Relaxed crystal structures

SrCu3Ti4O12 (Im-3), relaxed in r2SCAN+U:
{"group": "Im-3", "cell": {"a": 7.437}, "sites": [["Sr", "2a", 0, 0, 0], ["Cu", "6b", 0, 0.5, 0.5], ["Ti", "8c", 0.25, 0.25, 0.25], ["O", "24g", 0, 0.1805, 0.3049]]}

CaCu3Sn4O12 (Im-3), relaxed in r2SCAN+U:
{"group": "Im-3", "cell": {"a": 7.666}, "sites": [["Ca", "2a", 0, 0, 0], ["Cu", "6b", 0, 0.5, 0.5], ["Sn", "8c", 0.25, 0.25, 0.25], ["O", "24g", 0, 0.1714, 0.3074]]}

CaFe3Ti4O12 (Im-3), relaxed in r2SCAN+U:
{"group": "Im-3", "cell": {"a": 7.48}, "sites": [["Ca", "2a", 0, 0, 0], ["Fe", "6b", 0, 0.5, 0.5], ["Ti", "8c", 0.25, 0.25, 0.25], ["O", "24g", 0, 0.1882, 0.2986]]}

CaZn3Ti4O12 (Im-3), relaxed in r2SCAN+U:
{"group": "Im-3", "cell": {"a": 7.441}, "sites": [["Ca", "2a", 0, 0, 0], ["Zn", "6b", 0, 0.5, 0.5], ["Ti", "8c", 0.25, 0.25, 0.25], ["O", "24g", 0, 0.1837, 0.3005]]}

NdCu3Fe4O12 (Im-3), relaxed in r2SCAN+U:
{"group": "Im-3", "cell": {"a": 7.404}, "sites": [["Nd", "2a", 0, 0, 0], ["Cu", "6b", 0, 0.5, 0.5], ["Fe", "8c", 0.25, 0.25, 0.25], ["O", "24g", 0, 0.1668, 0.3105]]}

SrCu3Sn4O12 (Im-3), relaxed in r2SCAN+U:
{"group": "Im-3", "cell": {"a": 7.697}, "sites": [["Sr", "2a", 0, 0, 0], ["Cu", "6b", 0, 0.5, 0.5], ["Sn", "8c", 0.25, 0.25, 0.25], ["O", "24g", 0, 0.1732, 0.3095]]}

CaCu3Ti4O12 (Im-3), relaxed in r2SCAN+U:
{"group": "Im-3", "cell": {"a": 7.399}, "sites": [["Ca", "2a", 0, 0, 0], ["Cu", "6b", 0, 0.5, 0.5], ["Ti", "8c", 0.25, 0.25, 0.25], ["O", "24g", 0, 0.1784, 0.3028]]}
